Crystal record: CsLuInF7 (Amm2)

This crystal was modelled from CsSc2F7 (Cmmm; itself a constructed crystal) by replacing 50% of the Sc by Lu in an ordered pattern, then replacing Sc by In.

How was it computed?
Structure relaxed by r2SCAN in our DFT code. Also run on that structure: the hybrid HSE06 (our DFT code). Relaxed separately: PBEsol (our DFT code).

Computing times, on virtual CPUs of a shared AMD EPYC server
Method | k-points | One run
r2SCAN (our DFT code) | 5×5×6 | 98 s on 1 CPU
PBEsol (our DFT code) | 5×5×6 | 45 s on 1 CPU
TPSS (VASP) | 5×5×6 | not given
HSE06 (our DFT code) | 3×3×4 | 75 s on 1 CPU
DD-r2SCANH (our DFT code) | 3×3×4 | 2.8 min on 1 CPU
HSE06+BSE (VASP) | 3×3×4 | not given
One run is the wall time to compute the 10-atom cell from scratch, at fixed geometry with those k-points, plus any analysis of its bands, orbitals and charges, which differs between methods. One run of DD-r2SCANH (our DFT code) leaves out the run for its permittivity. The time of a method with +BSE in its name includes its semilocal bands and screening, but not the run whose gap it borrows.

Where are the atoms?
data_CsLuInF7
_symmetry_space_group_name_H-M 'Amm2'
_symmetry_Int_Tables_number 38
_cell_length_a 4.269
_cell_length_b 6.772
_cell_length_c 11.313
_cell_angle_alpha 90
_cell_angle_beta 90
_cell_angle_gamma 90
loop_
_atom_site_label
_atom_site_fract_x
_atom_site_fract_y
_atom_site_fract_z
F1 0.5 0 0.4976
F2 0 0 0.6985
F3 0 0 0.303
F4 0.5 0.3071 0.3508
F5 0.5 0.1856 0.15
Lu1 0.5 0 0.6902
In1 0.5 0 0.3086
Cs1 0 0 0.0004

Lu has 7 F at 2.14 to 2.24 Å; In has 7 F at 2.13 to 2.19 Å.

What does the calculation predict?
Property | r2SCAN | HSE06 | PBEsol
Band gap (eV) | 5.11 | 7.02 | 4.36
Formation energy (eV/atom) | −3.526 | n/a | −3.226
Volume per atom (Å³) | 16.35 | n/a | 16.28
Mean static permittivity | 7.2 | n/a | 7.9
Bulk modulus (GPa) | n/a | n/a | 72
Harmonic-mean electron mass (m_e) | 0.604 | n/a | 0.586

In r2SCAN the valence edge is mainly Lu f and F p. The hybrid DD-r2SCANH in our DFT code disagrees on the band gap, giving 10.24 eV.

What is known of its stability?
At 0 K, r2SCAN finds no imaginary vibration at the zone centre.